Relaxed point defects in TeMgHg4Se4 (I-4)

Each is one defect in a periodic cell, named by the atoms that it adds and removes. Nearby atoms may have rearranged, and its site needn't be the most stable one. Unless it was free, the lattice is the bulk crystal's, which may come from another functional.

Se in place of one Hg atom (Hg19Mg5Se21Te5, charge +1, atomic moments summing to 0.7 μB), relaxed in r2SCAN+rVV10:
50
Lattice="0 9.7519 0 -9.7519 0 0 -4.876 4.876 15.4596" pbc="T T T"
Se -7.851 3.945 0.087
Se -1.879 5.878 0.065
Te -9.689 9.696 0.077
Hg -5.83 2.805 1.442
Hg -3.946 6.911 1.413
Se -7.958 8.235 1.402
Mg -9.793 4.854 1.517
Hg -2.002 1.035 1.843
Se -6.741 10.644 3.014
Se -10.669 3.046 3.098
Te -4.909 4.892 3.073
Se -9.003 6.726 3.142
Se -3.088 8.789 3.138
Hg -8.604 1.988 4.456
Mg -4.929 9.823 4.621
Hg -10.94 7.872 4.725
Hg -2.887 3.895 4.75
Hg -6.856 5.945 4.778
Se -5.847 7.959 6.138
Se -3.938 11.64 6.135
Se -7.917 3.955 6.173
Te -9.724 9.845 6.216
Se -11.63 5.824 6.266
Hg -5.922 2.908 7.59
Hg -3.914 6.902 7.616
Mg -9.738 4.885 7.733
Hg -11.789 10.814 7.85
Hg -7.762 8.74 7.885
Se -10.677 3.033 9.246
Te -4.876 4.88 9.278
Se -8.772 6.719 9.25
Se -3.035 8.821 9.295
Se -6.69 10.71 9.306
Hg -10.776 7.768 10.634
Hg -8.707 11.742 10.677
Mg -4.879 9.72 10.845
Hg -12.616 3.843 10.913
Hg -6.853 5.911 10.959
Te -9.692 9.712 12.337
Se -3.92 11.601 12.322
Se -7.874 3.922 12.394
Se -11.555 5.823 12.36
Se -5.781 7.866 12.415
Hg -13.433 6.968 13.771
Hg -5.909 12.581 13.763
Mg -9.676 4.968 13.873
Hg -11.742 10.689 13.93
Hg -7.719 8.764 14.069
Se -10.663 12.782 15.239
Se -8.683 6.719 15.453

Te in place of one Mg atom (Hg20Mg4Se20Te6, charge +2), loosely relaxed in r2SCAN+rVV10:
50
Lattice="0 9.7519 0 -9.7519 0 0 -4.876 4.876 15.4596" pbc="T T T"
Te -9.736 9.751 0.036
Hg -5.886 2.86 1.474
Hg -3.874 6.884 1.498
Hg -2.086 0.966 1.578
Te -9.756 4.871 1.569
Hg -7.632 8.771 1.582
Te -4.871 4.862 3.091
Se -3.024 8.805 3.13
Se -6.709 10.699 3.128
Se -10.745 2.9 3.164
Se -8.751 6.884 3.175
Hg -8.615 1.961 4.627
Hg -10.866 7.796 4.634
Mg -4.866 9.755 4.647
Hg -2.975 3.887 4.897
Hg -6.781 5.876 4.861
Se -7.892 3.936 6.231
Se -11.603 5.827 6.244
Se -5.822 7.932 6.164
Te -9.749 9.761 6.221
Se -3.93 11.575 6.179
Hg -5.894 2.865 7.635
Hg -3.879 6.883 7.629
Mg -9.748 4.873 7.743
Hg -7.741 8.721 7.885
Hg -11.759 10.779 7.889
Se -10.679 3.019 9.236
Se -8.792 6.719 9.235
Te -4.868 4.869 9.275
Se -3.022 8.792 9.304
Se -6.715 10.696 9.308
Hg -10.77 7.741 10.648
Hg -8.724 11.721 10.671
Mg -4.864 9.752 10.797
Hg -12.586 3.866 10.901
Hg -6.892 5.862 10.913
Se -5.829 7.893 12.288
Se -3.922 11.616 12.297
Se -7.941 3.916 12.378
Se -11.561 5.824 12.375
Te -9.771 9.743 12.353
Hg -13.679 6.705 13.624
Hg -5.831 12.797 13.645
Mg -9.745 4.884 13.905
Hg -7.768 8.652 13.92
Hg -11.755 10.843 13.946
Se -12.722 8.718 15.345
Se -8.831 6.753 15.41
Se -6.779 10.76 15.363
Se -10.648 12.75 15.397

Te in place of one Mg atom (Hg20Mg4Se20Te6, charge +1, atomic moments summing to 0.6 μB), loosely relaxed in r2SCAN+rVV10:
50
Lattice="0 9.7519 0 -9.7519 0 0 -4.876 4.876 15.4596" pbc="T T T"
Se -3.9 1.741 0.026
Te -9.77 9.661 0.07
Te -9.467 5.426 1.141
Hg -5.799 2.843 1.508
Hg -3.918 6.89 1.497
Hg -7.632 8.804 1.692
Hg -1.921 1.082 1.777
Se -10.685 3.167 2.999
Te -4.885 4.887 3.139
Se -3.035 8.823 3.116
Se -6.725 10.757 3.198
Se -8.739 6.942 3.309
Hg -8.841 2.027 4.47
Hg -10.96 7.772 4.694
Mg -4.878 9.743 4.654
Hg -2.865 3.779 4.764
Hg -6.82 5.83 4.937
Se -7.923 3.862 6.244
Se -5.8 7.91 6.182
Te -9.725 9.768 6.191
Se -3.905 11.565 6.166
Se -11.631 5.763 6.255
Hg -5.883 2.845 7.597
Mg -9.74 4.873 7.743
Hg -3.861 6.856 7.657
Hg -7.731 8.726 7.872
Hg -11.729 10.747 7.864
Se -10.689 3.012 9.231
Se -8.814 6.736 9.229
Te -4.881 4.838 9.281
Se -3.028 8.795 9.315
Se -6.69 10.687 9.309
Hg -8.694 11.756 10.643
Hg -10.791 7.737 10.69
Mg -4.854 9.755 10.831
Hg -12.594 3.835 10.91
Hg -6.883 5.916 10.894
Se -7.961 3.964 12.345
Se -5.818 7.891 12.321
Te -9.717 9.751 12.309
Se -3.939 11.616 12.343
Se -11.585 5.803 12.387
Hg -13.717 6.626 13.694
Hg -5.947 12.716 13.682
Mg -9.774 4.846 13.921
Hg -7.855 8.496 13.944
Hg -11.727 10.767 13.934
Se -12.61 8.614 15.308
Se -6.95 10.716 15.285
Se -10.722 12.734 15.41

Te in place of one Hg atom (Hg19Mg5Se20Te6, charge +2), relaxed in r2SCAN+rVV10:
50
Lattice="0 9.7519 0 -9.7519 0 0 -4.876 4.876 15.4596" pbc="T T T"
Se -7.904 3.893 0.049
Se -1.878 5.853 0.066
Te -9.628 9.711 0.069
Hg -5.747 2.963 1.254
Mg -9.772 4.875 1.513
Hg -3.914 6.844 1.451
Te -7.605 8.639 1.705
Hg -1.972 1.01 1.82
Se -6.802 1.106 3.078
Se -0.976 3.076 3.053
Te -4.935 4.868 3.104
Se -3.111 8.794 3.104
Se -8.955 6.709 3.15
Hg -8.882 2.06 4.632
Mg -4.939 9.807 4.614
Hg -10.972 7.823 4.666
Hg -2.912 3.87 4.785
Hg -6.874 5.926 4.831
Se -5.834 7.949 6.131
Se -3.928 11.595 6.132
Se -7.881 3.935 6.229
Se -11.631 5.806 6.25
Te -9.724 9.733 6.23
Hg -5.87 2.861 7.62
Hg -3.886 6.893 7.62
Mg -9.737 4.887 7.729
Hg -7.701 8.714 7.924
Hg -11.766 10.774 7.85
Se -10.672 3.019 9.22
Te -4.896 4.888 9.269
Se -8.787 6.718 9.253
Se -3.039 8.81 9.301
Se -6.708 10.711 9.323
Hg -10.762 7.802 10.64
Hg -8.712 11.78 10.68
Hg -12.589 3.898 10.847
Mg -4.887 9.717 10.833
Hg -6.887 5.884 10.945
Se -11.53 5.825 12.348
Se -3.929 11.644 12.253
Se -5.811 7.862 12.379
Te -9.692 9.748 12.352
Se -7.861 13.67 12.44
Hg -13.47 6.933 13.669
Hg -5.905 12.504 13.745
Hg -11.868 10.58 13.829
Mg -9.71 4.92 13.889
Hg -7.72 8.748 14.045
Se -10.69 12.678 15.228
Se -8.667 6.678 15.43

Mg in place of one Se atom (Hg20Mg6Se19Te5, charge +2), relaxed in r2SCAN+rVV10:
50
Lattice="0 9.7519 0 -9.7519 0 0 -4.876 4.876 15.4596" pbc="T T T"
Se -1.911 5.964 0.001
Se -4.217 2.051 0.099
Se -5.785 8.026 0.083
Te -0.112 9.735 0.055
Mg -8.561 1.974 1.615
Hg -2.326 1.213 1.676
Hg -3.96 6.797 1.669
Hg -7.828 8.629 1.748
Mg -10.181 5.165 1.837
Te -4.962 4.483 2.774
Se -6.685 1.043 3.025
Se -10.463 2.951 2.981
Se -2.975 8.816 3.115
Se -8.677 6.65 3.178
Hg -10.66 7.843 4.475
Mg -4.87 9.769 4.568
Hg -6.404 5.828 4.67
Hg -3.206 4.055 4.866
Hg -8.385 1.899 4.953
Se -11.542 5.826 6.135
Se -5.798 7.928 6.111
Se -3.979 11.622 6.132
Se -7.746 4.052 6.254
Te -9.761 9.721 6.304
Hg -3.8 6.88 7.518
Mg -9.701 4.87 7.701
Hg -5.898 2.832 7.769
Hg -11.827 10.893 7.838
Hg -7.706 8.624 7.89
Se -10.667 3.045 9.236
Se -3.043 8.824 9.237
Te -4.836 4.94 9.285
Se -8.779 6.681 9.299
Se -6.698 10.634 9.371
Hg -10.835 7.787 10.575
Hg -8.778 11.666 10.673
Hg -12.604 3.9 10.905
Mg -4.788 9.75 10.856
Hg -6.807 5.963 10.997
Se -7.906 3.944 12.363
Se -11.404 5.8 12.369
Se -5.74 7.935 12.442
Te -9.581 9.592 12.377
Se -13.534 11.591 12.361
Hg -13.623 6.424 13.507
Hg -5.944 12.47 13.512
Hg -11.308 11.156 13.776
Mg -9.581 4.953 14.033
Hg -7.583 8.599 14.294
Hg -11.858 8.53 15.387

Mg in place of one Se atom (Hg20Mg6Se19Te5, charge +4), loosely relaxed in r2SCAN+rVV10:
50
Lattice="0 9.7519 0 -9.7519 0 0 -4.876 4.876 15.4596" pbc="T T T"
Se -5.737 8.006 0.027
Hg -3.719 6.837 1.29
Hg -7.906 8.406 1.431
Hg -2.197 0.814 1.48
Mg -8.929 1.652 1.896
Hg -5.406 2.613 1.93
Mg -10.363 5.17 2.036
Se -0.981 2.906 3.054
Te -4.851 5.003 3.08
Se -3.107 8.769 3.106
Se -6.923 10.622 3.149
Se -8.762 6.713 3.165
Hg -10.788 7.911 4.46
Mg -4.928 9.761 4.634
Hg -6.801 5.974 4.881
Hg -8.871 2.183 5.021
Hg -3.138 3.982 5.065
Se -11.496 5.876 6.125
Se -3.913 11.547 6.147
Se -5.733 7.94 6.185
Se -7.729 4.036 6.349
Te -9.686 9.661 6.254
Hg -3.71 6.878 7.557
Hg -5.748 2.831 7.743
Mg -9.708 4.926 7.713
Hg -11.694 10.748 7.827
Hg -7.569 8.76 7.917
Se -10.668 3.033 9.141
Se -8.802 6.803 9.179
Te -4.877 4.982 9.252
Se -3.048 8.831 9.261
Se -6.7 10.749 9.376
Hg -10.838 7.734 10.532
Hg -8.816 11.702 10.637
Hg -12.617 3.827 10.723
Hg -6.961 5.931 10.844
Mg -4.852 9.728 10.807
Se -8.024 3.988 12.318
Se -11.479 5.754 12.268
Se -5.946 7.956 12.318
Te -9.676 9.622 12.308
Se -13.585 11.599 12.279
Hg -13.68 6.663 13.054
Hg -5.952 12.639 13.246
Hg -11.361 11.274 13.624
Mg -9.728 4.979 13.958
Hg -7.677 8.975 14.151
Te -4.847 4.967 15.278
Se -8.789 6.888 15.349
Se -6.509 10.926 15.39

Mg in place of one Se atom (Hg20Mg6Se19Te5, charge -2), loosely relaxed in r2SCAN+rVV10:
50
Lattice="0 9.7519 0 -9.7519 0 0 -4.876 4.876 15.4596" pbc="T T T"
Se -4.009 2.057 0.03
Hg -6.515 3.404 1.119
Mg -9.441 4.867 1.193
Hg -2.022 0.921 1.279
Hg -3.755 7.052 1.38
Mg -8.555 1.785 1.526
Hg -7.558 8.471 1.479
Se -10.457 2.993 2.865
Te -4.596 4.824 2.928
Se -8.659 6.582 2.984
Se -2.9 8.901 3.132
Se -6.805 10.525 3.191
Hg -10.645 7.655 4.353
Hg -6.529 5.879 4.564
Mg -4.841 9.722 4.605
Hg -8.684 2.012 4.758
Hg -2.758 3.829 4.768
Se -5.79 7.903 6.148
Se -3.838 11.557 6.116
Se -7.787 4.05 6.178
Se -11.511 5.841 6.181
Te -9.816 9.69 6.183
Hg -5.814 2.891 7.56
Hg -3.814 6.892 7.626
Mg -9.691 4.881 7.707
Hg -7.779 8.699 7.836
Hg -11.74 10.761 7.991
Se -10.687 3.084 9.236
Se -6.781 10.75 9.209
Te -4.745 4.833 9.264
Se -8.863 6.74 9.258
Se -12.701 8.74 9.357
Mg -4.907 9.783 10.678
Hg -6.827 5.844 10.825
Hg -8.775 11.665 10.772
Hg -10.677 7.704 11.021
Hg -12.473 4.007 11.163
Se -5.946 7.961 12.138
Se -3.869 11.593 12.148
Se -7.924 3.983 12.379
Te -10.049 9.957 12.532
Se -11.783 5.984 12.677
Hg -5.964 12.337 13.512
Hg -7.887 8.775 13.841
Mg -9.722 5.077 13.93
Hg -14.347 7.942 14.579
Hg -12.385 10.443 14.637
Se -10.515 12.8 15.265
Te -14.501 14.484 15.267
Se -6.694 10.698 15.45

Mg in place of one Se atom (Hg20Mg6Se19Te5, charge -1, atomic moments summing to 0.6 μB), relaxed in r2SCAN+rVV10:
50
Lattice="0 9.7519 0 -9.7519 0 0 -4.876 4.876 15.4596" pbc="T T T"
Hg -6.161 3.246 0.556
Hg -1.936 0.887 1.41
Mg -8.533 2.107 1.526
Mg -10.039 5.043 1.514
Hg -3.999 6.958 1.491
Hg -7.795 8.693 1.503
Te -4.817 4.685 2.93
Se -10.524 2.969 2.991
Se -8.753 6.696 2.975
Se -6.744 0.982 3.054
Se -2.985 8.859 3.097
Hg -10.738 7.723 4.435
Hg -6.676 5.85 4.595
Mg -4.888 9.763 4.58
Hg -8.584 1.971 4.781
Hg -2.965 3.925 4.818
Se -5.782 7.877 6.083
Se -3.835 11.535 6.114
Se -7.791 4.013 6.244
Se -11.542 5.833 6.195
Te -9.774 9.69 6.211
Hg -5.777 2.861 7.597
Hg -3.841 6.886 7.643
Mg -9.72 4.853 7.729
Hg -7.713 8.656 7.833
Hg -11.727 10.746 7.976
Se -8.8 6.701 9.25
Se -6.681 10.675 9.233
Se -10.692 3.047 9.26
Te -4.717 4.797 9.298
Se -12.694 8.735 9.354
Hg -8.672 11.71 10.675
Hg -6.798 5.833 10.847
Mg -4.844 9.75 10.779
Hg -10.717 7.581 10.929
Hg -12.477 3.897 11.191
Se -5.696 7.84 12.237
Te -9.885 9.852 12.336
Se -7.864 3.922 12.369
Se -13.56 11.513 12.372
Se -11.753 5.908 12.655
Hg -7.773 8.661 13.681
Hg -5.867 12.5 13.671
Mg -9.749 4.883 13.865
Hg -11.944 10.337 14.446
Hg -14.265 8.421 14.707
Te -14.457 5.063 15.173
Se -8.723 6.749 15.321
Se -10.747 12.732 15.339
Se -6.941 10.784 15.407

Mg in place of one Te atom (Hg20Mg6Se20Te4, charge +2), loosely relaxed in r2SCAN+rVV10:
50
Lattice="0 9.7519 0 -9.7519 0 0 -4.876 4.876 15.4596" pbc="T T T"
Se -1.605 6.306 0.087
Hg -3.947 6.88 1.249
Mg -9.721 4.841 1.461
Hg -6.198 3.147 1.575
Hg -2.476 1.148 1.922
Hg -7.408 8.518 1.933
Se -10.641 2.961 2.976
Te -4.725 4.876 3.062
Se -8.79 6.647 3.057
Se -3.03 8.698 3.125
Se -6.682 10.705 3.098
Hg -8.761 1.886 4.546
Hg -10.722 7.752 4.56
Mg -4.844 9.719 4.664
Hg -2.717 3.744 4.801
Hg -6.782 5.819 4.75
Se -7.885 3.888 6.173
Se -11.636 5.82 6.192
Se -5.777 7.845 6.154
Se -3.931 11.595 6.158
Te -9.733 9.71 6.253
Hg -5.858 3.005 7.626
Mg -9.724 4.927 7.65
Hg -3.843 6.858 7.705
Hg -7.567 8.812 7.86
Hg -11.782 10.779 7.858
Se -10.664 3.067 9.202
Se -8.921 6.849 9.156
Te -4.749 4.836 9.398
Se -2.991 8.821 9.367
Se -6.645 10.767 9.358
Hg -7.137 5.613 10.543
Hg -8.868 11.509 10.559
Hg -10.846 7.697 10.839
Mg -4.851 9.725 10.89
Hg -12.436 3.69 11.084
Se -5.756 7.752 12.308
Se -11.61 5.769 12.512
Te -9.679 9.701 12.479
Se -4.023 11.632 12.451
Se -7.8 13.717 12.592
Hg -7.16 9.512 13.693
Mg -6.867 6.032 13.78
Hg -11.938 10.462 13.939
Mg -9.786 4.855 14.032
Hg -13.726 5.968 14.196
Hg -5.327 13.31 14.245
Se -8.689 6.883 15.314
Se -12.98 8.432 15.346
Se -10.878 12.638 15.31

Mg in place of one Te atom (Hg20Mg6Se20Te4, charge +4), loosely relaxed in r2SCAN+rVV10:
50
Lattice="0 9.7519 0 -9.7519 0 0 -4.876 4.876 15.4596" pbc="T T T"
Se -7.866 3.814 0.012
Se -6.107 7.967 0.049
Se -3.659 1.796 0.078
Se -1.866 6.039 0.093
Hg -4.071 6.945 1.319
Mg -9.745 4.885 1.404
Hg -5.987 2.985 1.645
Hg -7.539 8.53 2.28
Hg -2.136 1.121 2.403
Se -10.559 3.123 3.092
Te -4.704 4.889 3.104
Se -8.846 6.559 3.129
Se -3.012 8.651 3.152
Se -6.67 10.727 3.202
Hg -10.726 7.707 4.639
Hg -8.703 1.99 4.671
Mg -4.803 9.71 4.694
Hg -6.78 5.757 4.754
Hg -2.76 3.849 4.888
Se -5.79 7.827 6.101
Se -3.866 11.587 6.143
Te -9.759 9.741 6.222
Se -7.858 3.919 6.277
Se -11.567 5.818 6.295
Hg -5.824 2.889 7.565
Hg -3.821 6.946 7.591
Hg -7.629 8.771 7.73
Mg -9.701 4.884 7.767
Hg -11.754 10.809 7.878
Te -4.708 4.832 9.237
Se -8.835 6.849 9.171
Se -10.708 3.057 9.284
Se -2.984 8.799 9.32
Se -6.606 10.683 9.279
Hg -8.794 11.486 10.339
Hg -6.891 5.809 10.485
Hg -10.769 7.759 10.701
Mg -4.837 9.682 10.804
Hg -12.671 3.71 11.007
Se -11.481 5.712 12.345
Se -5.851 7.825 12.403
Te -9.731 9.783 12.364
Se -13.623 11.462 12.398
Se -7.945 4.06 12.464
Hg -6.114 12.224 13.343
Hg -13.242 7.187 13.394
Mg -6.948 6.008 13.7
Mg -9.858 4.885 14.129
Hg -11.647 10.715 14.13
Hg -7.889 8.98 14.236

Mg in place of one Te atom (Hg20Mg6Se20Te4, charge -2), loosely relaxed in r2SCAN+rVV10:
50
Lattice="0 9.7519 0 -9.7519 0 0 -4.876 4.876 15.4596" pbc="T T T"
Se -3.68 1.667 0.071
Hg -5.842 2.803 0.994
Hg -7.815 9.536 1.123
Hg -4.107 6.849 1.264
Mg -1.078 8.001 1.321
Mg -9.729 4.906 1.447
Hg -0.655 0.86 1.814
Se -8.842 6.982 2.751
Te -5.017 4.821 2.924
Se -3.007 8.722 2.996
Se -10.696 3.221 3.086
Se -6.599 1.152 3.165
Hg -8.609 2.254 4.464
Mg -4.799 9.752 4.53
Hg -6.89 5.976 4.621
Hg -10.825 7.614 4.554
Hg -3.038 3.906 4.66
Te -9.776 9.833 5.981
Se -5.814 7.95 6.053
Se -3.933 11.611 6.104
Se -11.691 5.798 6.242
Se -7.869 4.087 6.258
Hg -5.846 2.921 7.664
Mg -9.785 4.933 7.749
Hg -3.949 6.926 7.686
Hg -7.833 8.786 7.685
Hg -11.723 10.762 7.784
Se -10.697 3.016 9.19
Se -8.839 6.839 9.179
Se -6.717 10.654 9.245
Te -4.853 4.898 9.342
Se -3.036 8.87 9.314
Hg -8.665 11.767 10.683
Hg -10.771 7.824 10.803
Hg -6.923 6.089 10.943
Mg -4.903 9.768 10.896
Hg -12.522 3.759 11.039
Se -7.971 4.025 12.241
Se -11.63 5.875 12.356
Se -5.627 7.821 12.444
Se -4.185 11.75 12.365
Te -9.752 9.846 12.456
Mg -9.738 4.96 13.828
Hg -7.769 8.43 13.873
Hg -12.066 10.752 13.941
Hg -5.929 13.663 14.153
Hg -13.678 5.971 14.3
Se -12.892 8.647 15.347
Se -10.876 12.844 15.276
Se -6.754 10.797 15.425

Mg in place of one Te atom (Hg20Mg6Se20Te4, charge -4), relaxed in r2SCAN+rVV10:
50
Lattice="0 9.7519 0 -9.7519 0 0 -4.876 4.876 15.4596" pbc="T T T"
Se -7.909 3.779 0.004
Se -5.792 8.01 0.121
Hg -8.464 9.016 0.985
Hg -3.512 7.106 1.092
Hg -1.156 0.923 1.55
Hg -5.99 2.891 1.631
Mg -9.618 4.872 1.618
Te -4.714 5.026 2.931
Se -8.723 6.842 2.995
Se -2.894 8.88 3.092
Se -6.67 10.567 3.115
Se -10.535 3.098 3.212
Hg -10.803 7.568 4.439
Hg -8.493 2.001 4.563
Hg -6.855 5.878 4.562
Mg -4.783 9.733 4.59
Hg -2.926 3.801 4.655
Se -5.73 7.856 6.093
Te -9.745 9.714 6.12
Se -3.879 11.579 6.161
Se -7.785 3.984 6.26
Se -11.619 5.752 6.255
Hg -5.813 2.876 7.672
Mg -9.701 4.882 7.71
Hg -3.836 6.862 7.688
Hg -7.675 8.741 7.73
Hg -11.642 10.78 7.861
Se -8.888 6.814 9.174
Se -10.617 3.048 9.252
Se -2.998 8.83 9.3
Se -6.726 10.7 9.334
Te -4.9 4.877 9.372
Mg -4.873 9.727 10.822
Hg -8.704 11.685 10.845
Hg -7.03 6.013 10.935
Hg -10.836 7.64 10.881
Hg -12.529 3.852 11.015
Se -13.361 11.415 12.231
Se -5.805 7.889 12.291
Se -8.259 4.148 12.415
Se -12.117 5.98 12.517
Te -9.757 9.723 12.479
Mg -10.22 5.002 13.851
Hg -5.103 13.013 13.945
Hg -7.662 8.689 14.091
Hg -11.665 10.785 14.355
Hg -14.272 6.329 14.523
Mg -7.035 4.998 14.573
Se -8.916 6.656 15.34
Se -6.456 10.664 15.384

Mg in place of one Te atom (Hg20Mg6Se20Te4, charge -3, atomic moments summing to 0.6 μB), relaxed in r2SCAN+rVV10:
50
Lattice="0 9.7519 0 -9.7519 0 0 -4.876 4.876 15.4596" pbc="T T T"
Se -7.865 3.885 0.038
Se -5.877 7.96 0.019
Hg -8.215 8.756 1.209
Hg -3.67 7.057 1.33
Hg -6.002 2.848 1.619
Mg -9.727 4.867 1.56
Hg -0.574 0.696 1.658
Te -4.77 4.958 3
Se -2.873 9.007 2.976
Se -10.652 3.044 3.087
Se -8.805 6.711 3.073
Se -6.681 10.558 3.128
Hg -10.88 7.682 4.428
Hg -8.592 2.055 4.472
Hg -6.85 5.878 4.641
Mg -4.751 9.742 4.568
Hg -2.886 3.795 4.706
Se -5.749 7.885 6.078
Te -9.762 9.757 6.098
Se -7.839 3.954 6.245
Se -11.621 5.792 6.219
Se -3.887 11.574 6.167
Hg -5.832 2.892 7.642
Mg -9.741 4.878 7.702
Hg -3.869 6.83 7.652
Hg -7.722 8.748 7.722
Hg -11.656 10.785 7.884
Se -8.935 6.817 9.158
Se -10.665 3.069 9.277
Se -3.025 8.804 9.275
Se -6.734 10.702 9.285
Te -4.921 4.884 9.358
Mg -4.906 9.699 10.783
Hg -8.706 11.704 10.774
Hg -7.084 5.996 10.89
Hg -10.891 7.671 10.859
Hg -12.596 3.855 11.048
Se -13.543 11.458 12.225
Se -5.912 7.908 12.266
Te -9.717 9.707 12.416
Se -8.109 4.078 12.457
Se -12.011 5.941 12.564
Mg -10.061 4.994 13.867
Hg -11.708 10.778 14.09
Hg -7.719 8.688 14.178
Hg -5.076 12.993 14.237
Mg -6.791 5.312 14.353
Hg -14.158 6.549 14.471
Se -6.626 10.722 15.424
Se -8.751 6.573 15.454

Hg in place of one Se atom (Hg21Mg5Se19Te5, charge +2), relaxed in r2SCAN+rVV10:
50
Lattice="0 9.7519 0 -9.7519 0 0 -4.876 4.876 15.4596" pbc="T T T"
Te -9.729 0.072 0.036
Se -5.797 7.908 0.008
Hg -3.78 6.85 1.406
Hg -2.016 1.003 1.723
Hg -7.755 8.698 1.652
Hg -5.473 2.647 1.796
Mg -9.999 5.004 1.764
Se -0.987 3.012 3.093
Te -4.925 4.963 3.114
Se -8.779 6.745 3.091
Se -3.044 8.778 3.118
Se -6.802 10.651 3.186
Hg -10.792 7.775 4.544
Hg -8.781 2.037 4.605
Mg -4.889 9.724 4.649
Hg -2.933 3.881 4.808
Hg -6.951 5.898 4.886
Se -3.935 11.589 6.131
Se -11.588 5.827 6.209
Se -5.82 7.894 6.162
Te -9.737 9.732 6.2
Se -7.89 3.896 6.274
Hg -5.859 2.845 7.641
Hg -3.853 6.843 7.586
Mg -9.76 4.87 7.739
Hg -11.754 10.783 7.81
Hg -7.714 8.744 7.861
Se -10.687 2.997 9.235
Se -8.798 6.735 9.217
Te -4.901 4.893 9.282
Se -3.064 8.818 9.255
Se -6.708 10.696 9.331
Hg -10.836 7.736 10.543
Hg -8.727 11.715 10.679
Hg -12.619 3.84 10.846
Mg -4.853 9.745 10.815
Hg -6.935 5.885 10.92
Se -11.542 5.813 12.34
Se -5.874 7.926 12.325
Te -9.725 9.647 12.323
Se -3.995 11.645 12.331
Se -7.949 3.918 12.382
Hg -13.744 6.569 13.434
Hg -11.568 11.158 13.651
Hg -5.927 12.783 13.784
Mg -9.761 4.863 13.922
Hg -7.742 8.776 14.088
Se -8.75 6.707 15.385
Hg -12.621 8.773 15.437
Se -6.661 10.751 15.435

Hg in place of one Se atom (Hg21Mg5Se19Te5, charge -2), loosely relaxed in r2SCAN+rVV10:
50
Lattice="0 9.7519 0 -9.7519 0 0 -4.876 4.876 15.4596" pbc="T T T"
Hg -8.466 3.061 1.008
Hg -5.602 3.528 1.029
Hg -3.898 6.932 1.342
Hg -7.629 8.979 1.418
Hg -1.892 0.869 1.575
Mg -10.213 4.972 1.926
Se -8.844 6.877 2.904
Se -6.568 1.076 3.011
Se -3.014 8.778 3.127
Se -1.154 2.925 3.265
Te -4.667 4.93 3.27
Hg -8.666 1.877 4.347
Hg -6.938 5.909 4.501
Hg -10.759 7.715 4.563
Mg -4.906 9.721 4.609
Hg -2.921 3.734 5.163
Se -8.004 3.963 6.056
Se -5.863 7.856 6.094
Te -9.793 9.785 6.189
Se -11.678 5.884 6.313
Se -4.006 11.433 6.314
Hg -6.035 3.048 7.491
Mg -9.79 4.854 7.672
Hg -3.993 6.979 7.768
Hg -7.756 8.722 7.802
Hg -11.748 10.7 8.04
Se -10.668 3.038 9.247
Se -8.798 6.667 9.152
Se -6.688 10.75 9.169
Te -4.73 4.738 9.295
Se -12.711 8.728 9.473
Hg -8.615 11.743 10.659
Hg -6.888 5.653 10.801
Mg -4.908 9.83 10.768
Hg -10.579 7.499 10.945
Hg -12.496 3.679 11.2
Se -6.072 7.901 11.985
Te -9.8 9.809 12.275
Se -13.543 11.408 12.475
Se -7.853 13.592 12.471
Se -11.724 5.782 12.569
Hg -13.587 8.035 13.518
Mg -9.777 4.787 13.922
Hg -7.797 8.659 13.876
Hg -5.682 12.63 13.859
Hg -11.713 9.891 14.452
Te -14.505 5.156 15.229
Se -10.776 12.571 15.299
Se -8.731 6.655 15.388
Se -6.761 10.647 15.448

Hg in place of one Se atom (Hg21Mg5Se19Te5, charge -4), loosely relaxed in r2SCAN+rVV10:
50
Lattice="0 9.7519 0 -9.7519 0 0 -4.876 4.876 15.4596" pbc="T T T"
Se -1.966 5.888 0.067
Hg -6.038 3.145 0.491
Hg -8.857 2.803 0.586
Hg -1.873 0.63 1.496
Hg -7.573 8.929 1.498
Mg -9.891 5.096 1.646
Hg -4.004 6.881 1.582
Se -0.989 2.994 3.046
Te -4.915 4.674 3.014
Se -6.537 1.004 3.118
Se -8.823 6.918 3.109
Se -2.979 8.768 3.27
Hg -8.616 1.99 4.308
Hg -6.834 5.878 4.575
Hg -2.898 3.716 4.712
Mg -4.899 9.692 4.72
Hg -10.735 7.679 4.761
Se -7.946 3.948 6.149
Se -5.78 7.791 6.181
Te -9.821 9.901 6.177
Se -3.979 11.543 6.247
Se -11.715 5.738 6.285
Hg -5.956 2.994 7.603
Mg -9.806 4.805 7.683
Hg -7.77 8.779 7.678
Hg -3.865 6.853 7.847
Hg -11.854 10.731 8.017
Se -8.918 6.765 9.068
Se -10.613 2.963 9.243
Se -6.747 10.689 9.223
Te -4.826 4.773 9.41
Se -12.678 8.725 9.473
Mg -4.951 9.687 10.749
Hg -7.055 5.882 10.801
Hg -8.708 11.488 10.839
Hg -10.458 7.688 11.046
Hg -12.446 3.692 11.138
Se -5.934 7.819 12.154
Se -13.599 11.408 12.28
Se -7.831 13.594 12.339
Se -11.532 5.72 12.493
Te -9.997 9.881 12.653
Hg -12.938 8.331 13.328
Hg -5.781 12.485 13.723
Hg -7.692 8.801 13.846
Mg -9.563 4.905 13.91
Te -14.437 4.895 15.204
Se -8.477 6.693 15.34
Se -10.555 12.792 15.338
Hg -12.672 10.635 15.354
